Relaxed structures from a DFT study of these cases:
- an O vacancy with added F near the interface of orthorhombic Hf0.5Zr0.5O2(100) on amorphous SiO2
- an O vacancy near the interface of orthorhombic Hf0.5Zr0.5O2(100) on amorphous SiO2

They can include metastable forms and reference structures, such as a clean host or a free molecule. Learned potentials proposed many of the starting structures, and made any amorphous part.

A periodic cell (FHf25O173Si37Zr25, charge +3), relaxed in r2SCAN:
261
Lattice="11.3069 0 0 0.0483 11.343 0 0 0 25.8547" pbc="T T T"
O 9.709 7.971 0.006
O 11.199 10.265 0.045
O 2.871 5.988 0.099
O 6.729 1.079 0.16
O 4.931 7.667 0.246
O 9.301 1.901 0.301
O 0.364 6.785 0.314
O 7.267 8.838 0.251
O 2.472 10.941 0.327
O 4.872 4.151 0.388
Zr 2.385 1.841 0.999
Zr 9.103 4.11 0.974
Hf 1.104 4.995 1.04
Zr 11.311 8.611 1.21
Hf 3.605 9.374 1.153
Hf 5.899 2.787 1.347
Zr 4.649 5.866 1.308
Zr 6.84 10.707 1.263
Hf 10.454 0.61 1.435
Hf 8.224 7.396 1.405
O 8.797 10.738 1.733
O 4.235 1.603 1.776
O 10.92 3.692 1.843
O 6.601 6.194 1.848
O 1.892 8.455 1.856
O 7.669 3.323 2.436
O 5.325 10.086 2.412
O 0.931 1.08 2.466
O 2.013 3.392 2.46
O 3.126 5.579 2.593
O 8.889 5.609 2.589
O 9.907 7.929 2.556
O 6.47 1.035 2.737
O 4.17 7.903 2.685
O 11.036 10.233 2.69
O 0.678 6.145 2.924
O 5.264 4.071 2.979
O 7.484 8.663 2.973
O 3.012 10.707 2.98
O 9.779 1.618 3.11
Zr 4.613 0.522 3.639
Zr 0.237 2.848 3.65
Zr 2.427 7.329 3.645
Zr 7.058 5.117 3.663
Zr 9.265 9.699 3.729
Hf 7.942 1.816 4.027
Hf 3.421 4.083 4.008
Hf 10.288 6.312 4.029
Hf 5.662 8.587 3.988
Hf 1.255 10.883 3.991
O 3.492 1.993 4.448
O 10.328 4.249 4.523
O 5.819 6.532 4.468
O 1.245 8.797 4.483
O 8.073 11.101 4.521
O 0.506 1.277 5.042
O 5.06 10.341 5.044
O 7.288 3.558 5.064
O 2.759 5.81 5.097
O 9.563 8.097 5.062
O 1.674 3.555 5.237
O 8.466 5.833 5.23
O 6.161 1.301 5.324
O 3.937 8.082 5.28
O 10.718 10.384 5.271
O 4.676 4.25 5.707
O 0.196 6.531 5.708
O 6.955 8.815 5.694
O 2.489 11.084 5.701
O 9.166 2.017 5.758
Zr 2.312 1.806 6.3
Zr 9.102 4.084 6.316
Zr 4.574 6.341 6.295
Zr 0.066 8.634 6.283
Zr 6.841 10.903 6.3
Hf 10.369 0.637 6.619
Hf 8.117 7.424 6.606
Hf 3.652 9.683 6.633
Hf 5.851 2.887 6.671
Hf 1.358 5.133 6.658
O 6.429 6.231 7.111
O 1.919 8.578 7.138
O 4.137 1.74 7.204
O 10.947 3.981 7.176
O 8.677 10.836 7.163
O 0.832 1.129 7.612
O 7.62 3.439 7.729
O 3.134 5.666 7.685
O 9.883 7.959 7.652
O 5.41 10.24 7.705
O 11.031 10.219 7.832
O 1.991 3.397 7.946
O 8.78 5.692 7.859
O 4.271 7.99 7.886
O 6.527 1.165 7.973
O 0.747 6.278 8.336
O 9.768 1.754 8.429
O 5.233 3.97 8.421
O 7.5 8.564 8.353
O 3.066 10.825 8.383
Zr 6.935 5.234 8.928
Zr 2.495 7.433 8.886
Zr 9.191 9.756 8.873
Zr 4.753 0.646 8.989
Zr 0.181 2.893 8.968
Hf 1.221 10.838 9.143
Hf 10.218 6.424 9.191
Hf 7.929 1.946 9.346
Hf 5.677 8.724 9.322
Hf 3.422 4.041 9.361
O 5.691 6.641 9.691
O 1.202 8.777 9.679
O 10.336 4.384 9.851
O 3.528 1.967 10.01
O 8.243 11.278 9.955
O 0.62 1.214 10.136
O 2.724 5.827 10.254
O 9.619 8.173 10.254
O 7.306 3.718 10.416
O 8.419 5.994 10.415
O 10.681 10.401 10.35
O 5.087 10.473 10.361
O 6.189 1.473 10.623
O 1.607 3.533 10.64
O 3.859 8.231 10.581
O 0.062 6.605 11.027
O 7.024 8.97 10.965
O 9.162 2.215 11.143
O 4.669 4.32 11.051
O 2.215 10.821 11.122
Zr 0.056 8.726 11.402
Zr 2.18 1.543 11.536
Zr 9.036 4.291 11.522
Zr 4.452 6.419 11.456
Hf 10.035 0.454 11.679
Zr 6.802 11.005 11.691
Hf 8.236 7.559 11.845
Hf 1.219 5.246 11.855
Hf 5.91 3.062 12.108
O 6.384 6.405 12.167
F 1.879 8.263 12.263
Hf 3.532 9.672 12.287
O 10.865 3.986 12.527
O 0.277 1.475 12.646
O 8.522 11.126 12.606
O 2.985 5.849 12.824
O 3.528 0.801 12.912
O 9.887 8.2 12.877
O 11.023 10.305 12.911
O 8.779 5.83 13.011
O 6.129 1.283 13.136
O 7.438 3.841 13.236
O 4.619 7.796 13.168
O 5.296 10.37 13.167
O 1.894 3.247 13.279
Si 0.272 2.872 13.446
O 4.496 3.345 13.545
O 7.29 8.322 13.542
Si 6.095 7.268 13.583
Si 4.869 0.504 13.819
O 0.796 5.859 13.775
Si 10.367 9.283 14.022
O 2.719 9.815 14.083
Si 7.81 5.175 14.17
Si 2.276 6.106 14.339
Si 3.156 3.472 14.403
O 6.485 6.061 14.628
O 0.354 8.684 14.759
O 11.011 2.692 14.89
O 9.249 9.616 15.131
O 2.9 4.864 15.167
O 2.572 7.432 15.18
Si 1.914 8.917 15.151
O 4.79 0.678 15.429
O 2.855 2.303 15.478
O 8.689 4.987 15.498
O 0.362 0.285 15.953
Si 11.046 1.749 16.21
Si 4.102 1.824 16.396
O 9.538 7.357 16.425
O 5.035 3.161 16.536
O 9.498 1.546 16.616
Si 9.254 8.948 16.635
O 1.839 9.57 16.64
Si 9.424 5.774 16.729
O 10.815 5.004 17.036
Si 0.598 10.495 17.125
O 0.542 2.61 17.315
O 7.483 3.076 17.309
O 7.835 9.161 17.432
O 10.516 9.663 17.38
Si 6.027 3.592 17.749
O 3.673 1.388 17.896
Si 8.681 2.17 17.863
Si 11.086 3.802 18.109
O 6.096 5.172 18.131
O 8.644 5.595 18.116
O 0.938 11.315 18.479
O 8.047 0.956 18.706
O 9.726 3.107 18.691
Si 7.115 8.937 18.902
Si 7.331 5.82 18.997
O 5.544 2.771 19.055
O 5.503 9.117 19.188
O 0.69 4.323 19.309
O 7.309 7.392 19.292
Si 4.244 1.862 19.361
O 1.275 6.92 19.649
O 7.863 9.951 19.916
Si 0.355 10.966 19.948
Si 8.482 0.075 19.983
O 10.117 11.32 20.038
O 0.556 9.386 20.075
O 4.699 0.557 20.173
Si 1.167 5.451 20.324
O 3.274 2.678 20.397
O 7.46 5.063 20.412
O 3.102 8.735 20.388
Si 1.565 8.244 20.541
Si 4.708 8.824 20.592
O 2.637 5.141 20.898
O 1.055 0.435 21.117
O 5.076 4.362 21.241
O 8.028 0.864 21.294
O 5.224 7.465 21.327
Si 3.553 3.936 21.412
O 0.172 5.529 21.611
Si 4.705 0.178 21.748
Si 6.593 4.611 21.692
O 5.052 9.945 21.72
O 1.099 7.938 22.076
O 7.24 3.257 22.263
Si 7.269 1.661 22.432
O 3.295 0.462 22.45
Si 1.708 0.639 22.558
O 5.78 1.053 22.577
O 6.524 5.778 22.828
Si 0.45 6.618 22.774
Si 5.499 7.032 22.86
O 3.306 3.722 23.017
O 1.378 2.099 23.197
O 4.103 6.69 23.61
O 10.413 6.765 23.661
O 1.231 10.899 23.664
O 8.121 1.414 23.798
O 1.608 6.181 23.81
O 6.173 8.222 23.755
Si 2.473 2.888 24.116
Si 2.826 6.908 24.586
O 3.358 1.844 24.996
Si 10.211 6.436 25.238
O 2.639 8.414 25.185
Si 1.133 11.099 25.245
Si 7.928 1.919 25.285
Si 5.875 8.677 25.254
O 1.832 3.596 25.5
O 10.712 4.805 25.554
O 7.427 3.418 25.661
O 5.202 10.105 25.651
O 0.596 1.225 25.785
O 8.671 5.889 25.816

A periodic cell (FHf25O173Si37Zr25, net moment 1 μB), relaxed in r2SCAN:
261
Lattice="11.3069 0 0 0.0483 11.343 0 0 0 25.8547" pbc="T T T"
O 9.681 7.998 0.014
O 11.185 10.273 0.034
O 6.728 1.07 0.153
O 2.873 6.009 0.166
O 4.94 7.649 0.23
O 9.303 1.886 0.289
O 0.339 6.786 0.323
O 7.258 8.842 0.256
O 4.869 4.115 0.399
O 2.442 10.922 0.378
Zr 9.108 4.129 0.949
Hf 1.089 4.977 0.947
Zr 2.417 1.847 0.956
Hf 3.552 9.302 1.066
Zr 11.289 8.612 1.198
Zr 4.642 5.837 1.301
Zr 6.829 10.699 1.276
Hf 10.462 0.614 1.44
Hf 5.907 2.781 1.359
Hf 8.225 7.404 1.407
O 8.794 10.74 1.74
O 4.249 1.595 1.776
O 10.912 3.691 1.827
O 6.594 6.195 1.854
O 1.859 8.448 1.882
O 7.685 3.325 2.429
O 2.022 3.419 2.435
O 5.318 10.091 2.415
O 0.935 1.094 2.466
O 8.894 5.615 2.585
O 9.907 7.933 2.567
O 6.482 1.029 2.738
O 3.201 5.592 2.667
O 4.158 7.923 2.665
O 11.034 10.242 2.692
O 0.696 6.129 2.938
O 5.282 4.036 3
O 7.478 8.675 2.974
O 3.009 10.725 3.037
O 9.784 1.62 3.112
Zr 4.598 0.517 3.626
Zr 0.258 2.859 3.622
Zr 2.419 7.336 3.627
Zr 7.057 5.122 3.655
Zr 9.264 9.705 3.732
Hf 7.945 1.82 4.021
Hf 3.421 4.086 4.021
Hf 10.303 6.308 4.021
Hf 5.644 8.598 3.974
Hf 1.255 10.89 3.993
O 3.481 1.991 4.45
O 10.325 4.244 4.515
O 5.817 6.538 4.467
O 1.233 8.799 4.502
O 8.073 11.104 4.524
O 0.502 1.291 5.047
O 7.29 3.562 5.062
O 2.744 5.821 5.126
O 9.562 8.101 5.065
O 5.055 10.349 5.054
O 1.671 3.563 5.229
O 8.465 5.836 5.225
O 6.168 1.307 5.319
O 3.937 8.089 5.273
O 10.708 10.393 5.278
O 4.675 4.259 5.713
O 0.174 6.527 5.725
O 6.95 8.819 5.688
O 2.462 11.081 5.731
O 9.159 2.015 5.763
Zr 2.309 1.812 6.298
Zr 9.105 4.087 6.306
Zr 4.565 6.351 6.292
Zr 0.068 8.642 6.283
Zr 6.835 10.91 6.297
Hf 10.372 0.643 6.625
Hf 8.113 7.431 6.597
Hf 3.645 9.686 6.635
Hf 5.852 2.885 6.665
Hf 1.359 5.137 6.661
O 6.425 6.234 7.108
O 1.923 8.551 7.135
O 4.142 1.734 7.17
O 10.941 3.975 7.173
O 8.678 10.83 7.155
O 0.833 1.143 7.633
O 7.619 3.447 7.727
O 3.134 5.674 7.697
O 9.88 7.961 7.655
O 5.41 10.238 7.709
O 11.037 10.226 7.841
O 1.993 3.408 7.926
O 8.777 5.697 7.854
O 4.274 7.991 7.887
O 6.521 1.177 7.959
O 0.743 6.265 8.35
O 7.498 8.557 8.348
O 9.751 1.751 8.427
O 5.231 3.978 8.419
O 3.054 10.81 8.38
Zr 6.929 5.238 8.92
Zr 2.497 7.428 8.885
Zr 9.183 9.755 8.869
Zr 4.729 0.652 8.991
Zr 0.188 2.889 8.972
Hf 10.208 6.425 9.189
Hf 1.222 10.854 9.176
Hf 7.92 1.939 9.334
Hf 5.681 8.734 9.325
Hf 3.417 4.015 9.371
O 5.691 6.647 9.695
O 1.18 8.763 9.663
O 10.3 4.376 9.839
O 3.493 1.967 9.899
O 8.183 11.264 9.907
O 0.551 1.22 10.169
O 2.73 5.832 10.272
O 9.618 8.171 10.257
O 7.295 3.716 10.416
O 8.409 5.998 10.415
O 10.657 10.399 10.358
O 5.06 10.469 10.386
O 6.168 1.475 10.63
O 1.559 3.573 10.601
O 3.859 8.228 10.585
O 0.06 6.599 11.03
O 7.019 8.967 10.961
O 9.149 2.204 11.144
O 4.673 4.324 11.058
O 2.204 10.755 11.106
Zr 0.067 8.729 11.389
Zr 9.03 4.284 11.506
Zr 4.46 6.424 11.46
Zr 2.174 1.562 11.584
Hf 10.094 0.482 11.688
Zr 6.814 10.998 11.674
Hf 1.233 5.252 11.844
Hf 8.23 7.567 11.855
Hf 5.894 3.053 12.097
O 6.396 6.391 12.168
F 1.884 8.248 12.271
Hf 3.532 9.691 12.261
O 10.865 3.997 12.53
O 8.548 11.118 12.565
O 0.246 1.487 12.742
O 2.992 5.844 12.838
O 3.532 0.725 12.934
O 9.904 8.193 12.88
O 11.05 10.301 12.92
O 8.785 5.817 13.008
O 6.134 1.274 13.142
O 7.443 3.82 13.239
O 4.631 7.771 13.184
O 5.327 10.343 13.177
O 1.901 3.287 13.295
Si 0.28 2.912 13.47
O 4.521 3.354 13.585
Si 6.112 7.252 13.588
O 7.32 8.277 13.567
Si 4.887 0.472 13.815
O 0.798 5.864 13.786
Si 10.374 9.281 14.012
O 2.725 9.802 14.09
Si 7.81 5.161 14.157
Si 2.278 6.109 14.342
Si 3.166 3.492 14.405
O 6.478 6.022 14.628
O 0.346 8.691 14.789
O 11.07 2.775 14.947
O 9.255 9.622 15.127
O 2.907 4.875 15.187
O 2.561 7.428 15.205
Si 1.915 8.918 15.15
O 4.806 0.673 15.433
O 2.863 2.315 15.481
O 8.699 4.989 15.493
O 0.381 0.319 15.975
Si 11.08 1.789 16.229
Si 4.115 1.824 16.381
O 9.545 7.359 16.44
O 5.044 3.164 16.54
O 9.523 1.58 16.615
Si 9.255 8.952 16.624
O 1.838 9.58 16.645
Si 9.422 5.773 16.726
O 10.812 5.007 17.063
Si 0.598 10.505 17.128
O 7.492 3.082 17.305
O 0.553 2.621 17.376
O 7.834 9.161 17.43
O 10.509 9.679 17.377
Si 6.036 3.594 17.748
O 3.688 1.389 17.887
Si 8.69 2.178 17.861
Si 11.078 3.815 18.147
O 6.096 5.17 18.145
O 8.637 5.585 18.11
O 0.929 11.308 18.496
O 8.055 0.951 18.685
O 9.716 3.108 18.716
Si 7.107 8.928 18.896
O 5.566 2.758 19.049
Si 7.339 5.819 19.005
O 5.491 9.081 19.185
O 7.322 7.391 19.299
Si 4.264 1.852 19.353
O 0.653 4.341 19.363
O 1.294 6.912 19.698
O 7.832 9.959 19.91
Si 8.466 0.075 19.976
Si 0.342 10.954 19.962
O 10.097 11.291 20.037
O 4.731 0.542 20.148
O 0.549 9.374 20.09
O 3.298 2.663 20.391
O 7.472 5.065 20.421
Si 1.165 5.449 20.387
O 3.098 8.751 20.404
Si 1.565 8.248 20.582
Si 4.707 8.805 20.606
O 2.632 5.1 20.933
O 1.012 0.438 21.132
O 5.083 4.365 21.204
O 8.009 0.879 21.276
O 5.199 7.447 21.347
Si 3.573 3.908 21.433
Si 4.704 0.166 21.729
Si 6.587 4.618 21.695
O 0.182 5.545 21.673
O 5.086 9.94 21.705
O 1.103 7.951 22.112
O 7.23 3.257 22.258
O 3.276 0.422 22.378
Si 7.256 1.662 22.435
Si 1.702 0.655 22.563
O 5.765 1.056 22.56
O 6.504 5.771 22.833
Si 0.463 6.638 22.843
Si 5.467 7.02 22.893
O 3.384 3.67 23.031
O 1.4 2.137 23.145
O 4.09 6.674 23.651
O 10.408 6.798 23.691
O 1.232 10.927 23.675
O 8.107 1.406 23.791
O 6.171 8.218 23.751
O 1.617 6.204 23.87
Si 2.509 2.853 24.132
Si 2.831 6.944 24.67
O 3.306 1.733 24.965
O 2.663 8.476 25.161
Si 7.928 1.909 25.289
Si 10.19 6.455 25.277
Si 5.876 8.677 25.257
Si 1.137 11.105 25.264
O 1.868 3.591 25.482
O 10.682 4.805 25.521
O 7.434 3.412 25.641
O 5.204 10.104 25.636
O 0.589 1.23 25.787
O 8.638 5.908 25.817

A periodic cell (FHf25O173Si37Zr25, charge -1), relaxed in r2SCAN:
261
Lattice="11.3069 0 0 0.0483 11.343 0 0 0 25.8547" pbc="T T T"
O 9.686 7.992 0.016
O 11.194 10.262 0.027
O 6.73 1.062 0.155
O 2.88 6.005 0.167
O 4.945 7.64 0.23
O 9.307 1.883 0.291
O 0.35 6.787 0.316
O 7.263 8.839 0.253
O 4.872 4.113 0.399
O 2.447 10.921 0.381
Zr 2.415 1.844 0.967
Zr 9.111 4.128 0.958
Hf 1.093 4.981 0.971
Hf 3.557 9.307 1.091
Zr 11.295 8.607 1.205
Zr 4.644 5.832 1.313
Zr 6.834 10.694 1.289
Hf 10.465 0.609 1.447
Hf 5.904 2.778 1.367
Hf 8.227 7.398 1.41
O 8.799 10.739 1.735
O 4.247 1.59 1.776
O 10.917 3.682 1.824
O 6.6 6.187 1.851
O 1.865 8.439 1.879
O 7.687 3.317 2.431
O 2.024 3.411 2.435
O 5.318 10.082 2.419
O 0.941 1.087 2.465
O 8.9 5.608 2.575
O 9.909 7.927 2.568
O 6.478 1.024 2.736
O 3.194 5.582 2.667
O 4.161 7.911 2.663
O 11.037 10.238 2.687
O 0.694 6.119 2.927
O 5.281 4.032 2.995
O 7.479 8.672 2.966
O 3.011 10.709 3.028
O 9.785 1.613 3.111
Zr 4.6 0.508 3.64
Zr 0.259 2.851 3.632
Zr 2.425 7.329 3.643
Zr 7.061 5.115 3.662
Zr 9.267 9.698 3.741
Hf 7.943 1.81 4.029
Hf 3.423 4.078 4.032
Hf 10.304 6.302 4.026
Hf 5.647 8.588 3.984
Hf 1.258 10.879 3.998
O 3.48 1.984 4.447
O 10.325 4.237 4.508
O 5.813 6.529 4.456
O 1.229 8.792 4.492
O 8.067 11.096 4.515
O 0.505 1.283 5.048
O 7.29 3.555 5.065
O 2.746 5.811 5.13
O 9.564 8.094 5.066
O 5.054 10.34 5.06
O 1.671 3.557 5.224
O 8.468 5.832 5.208
O 6.165 1.301 5.314
O 3.932 8.084 5.261
O 10.711 10.389 5.268
O 4.678 4.24 5.712
O 0.184 6.516 5.713
O 6.949 8.801 5.684
O 2.473 11.073 5.721
O 9.161 2.001 5.757
Zr 2.301 1.801 6.304
Zr 9.099 4.08 6.308
Zr 4.567 6.34 6.302
Zr 0.059 8.633 6.289
Zr 6.832 10.897 6.308
Hf 10.363 0.628 6.631
Hf 8.104 7.409 6.607
Hf 3.637 9.669 6.643
Hf 5.846 2.867 6.677
Hf 1.351 5.123 6.668
O 6.439 6.206 7.094
O 1.923 8.548 7.127
O 8.691 10.813 7.138
O 4.144 1.721 7.187
O 10.951 3.954 7.163
O 0.833 1.112 7.639
O 7.617 3.422 7.732
O 3.137 5.64 7.705
O 9.876 7.939 7.659
O 5.401 10.219 7.725
O 8.8 5.662 7.838
O 11.035 10.203 7.834
O 1.993 3.381 7.937
O 4.283 7.965 7.871
O 6.534 1.139 7.953
O 0.733 6.277 8.331
O 7.48 8.549 8.337
O 9.742 1.747 8.419
O 5.217 3.967 8.415
O 3.047 10.817 8.376
Zr 6.942 5.213 8.916
Zr 2.488 7.413 8.876
Zr 9.162 9.737 8.862
Zr 4.732 0.63 8.982
Zr 0.169 2.877 8.966
Hf 10.203 6.402 9.193
Hf 1.209 10.834 9.159
Hf 7.911 1.929 9.346
Hf 3.416 4.018 9.349
Hf 5.675 8.706 9.325
O 5.679 6.624 9.694
O 1.2 8.775 9.68
O 10.315 4.363 9.843
O 8.179 11.253 9.918
O 3.484 1.942 9.957
O 0.544 1.197 10.184
O 2.693 5.803 10.269
O 9.598 8.157 10.263
O 7.241 3.704 10.445
O 8.4 5.996 10.421
O 5.029 10.445 10.407
O 10.644 10.392 10.353
O 6.16 1.455 10.637
O 1.586 3.525 10.649
O 3.844 8.212 10.584
O 0.061 6.601 11.019
O 7.008 8.96 10.955
O 9.15 2.197 11.13
O 4.632 4.287 11.064
O 2.235 10.822 11.115
Zr 4.447 6.388 11.434
Zr 0.041 8.708 11.375
Zr 2.165 1.557 11.534
Zr 9.004 4.272 11.512
Hf 10.075 0.47 11.677
Zr 6.804 10.989 11.67
Hf 1.216 5.24 11.837
Hf 8.225 7.56 11.851
Hf 5.917 3.062 12.1
O 6.38 6.372 12.174
Hf 3.553 9.646 12.205
F 1.869 8.267 12.272
O 10.853 3.994 12.541
O 8.534 11.123 12.576
O 0.268 1.488 12.714
O 2.97 5.855 12.83
O 3.522 0.902 12.94
O 9.886 8.208 12.892
O 11.041 10.32 12.917
O 8.775 5.847 13.024
O 6.139 1.294 13.154
O 4.618 7.79 13.152
O 5.263 10.393 13.159
O 1.892 3.296 13.297
O 7.443 3.835 13.269
Si 0.277 2.905 13.461
O 7.288 8.301 13.548
O 4.526 3.406 13.593
Si 6.093 7.262 13.571
Si 4.855 0.528 13.798
O 0.777 5.89 13.778
Si 10.371 9.301 14.004
O 2.731 9.842 14.049
Si 7.801 5.189 14.162
Si 2.258 6.134 14.324
Si 3.162 3.523 14.397
O 6.469 6.055 14.638
O 0.348 8.729 14.789
O 11.051 2.752 14.934
Si 1.927 8.956 15.11
O 9.258 9.637 15.136
O 2.882 4.904 15.182
O 2.562 7.46 15.172
O 4.788 0.703 15.425
O 2.858 2.36 15.494
O 8.683 5.013 15.509
O 0.386 0.325 15.977
Si 11.076 1.788 16.227
Si 4.112 1.856 16.375
O 5.052 3.189 16.545
O 9.558 7.372 16.453
O 9.524 1.573 16.633
Si 9.273 8.966 16.627
O 1.867 9.601 16.619
Si 9.424 5.786 16.729
O 10.814 5.012 17.058
Si 0.623 10.507 17.12
O 7.501 3.099 17.311
O 0.55 2.627 17.37
O 7.855 9.177 17.444
O 10.535 9.683 17.38
Si 6.044 3.614 17.749
O 3.693 1.415 17.885
Si 8.691 2.189 17.87
Si 11.082 3.823 18.142
O 6.111 5.191 18.148
O 8.656 5.6 18.127
O 0.964 11.301 18.494
O 8.041 0.976 18.704
O 9.723 3.118 18.721
Si 7.12 8.94 18.904
Si 7.353 5.833 19.013
O 5.572 2.782 19.052
O 5.501 9.084 19.187
Si 4.272 1.87 19.35
O 7.34 7.405 19.312
O 0.662 4.349 19.357
O 1.299 6.917 19.698
O 7.834 9.976 19.922
Si 8.476 0.089 19.979
Si 0.354 10.96 19.955
O 10.108 11.302 19.994
O 4.743 0.555 20.137
O 0.553 9.379 20.097
O 3.306 2.672 20.393
O 7.476 5.075 20.427
Si 1.172 5.454 20.386
O 3.103 8.752 20.402
Si 1.569 8.251 20.585
Si 4.713 8.809 20.606
O 2.64 5.106 20.931
O 1.003 0.444 21.137
O 5.088 4.37 21.216
O 8.048 0.883 21.295
Si 3.576 3.913 21.442
O 5.206 7.454 21.35
Si 4.709 0.178 21.718
Si 6.593 4.624 21.702
O 0.189 5.547 21.672
O 5.086 9.951 21.698
O 1.105 7.952 22.112
O 7.242 3.261 22.252
O 3.279 0.438 22.358
Si 7.271 1.667 22.44
O 5.777 1.062 22.545
Si 1.705 0.663 22.565
O 6.514 5.779 22.836
Si 0.47 6.636 22.849
Si 5.471 7.026 22.9
O 3.381 3.673 23.036
O 1.4 2.145 23.142
O 4.094 6.671 23.648
O 10.415 6.792 23.692
O 1.247 10.93 23.674
O 8.11 1.41 23.798
O 6.168 8.228 23.753
O 1.631 6.205 23.865
Si 2.507 2.856 24.143
Si 2.839 6.946 24.679
O 3.302 1.727 24.96
O 2.673 8.478 25.159
Si 7.929 1.906 25.302
Si 10.196 6.451 25.283
Si 5.876 8.676 25.266
Si 1.144 11.1 25.268
O 1.87 3.59 25.49
O 10.689 4.805 25.529
O 7.434 3.409 25.644
O 5.204 10.102 25.645
O 0.59 1.225 25.784
O 8.642 5.904 25.811
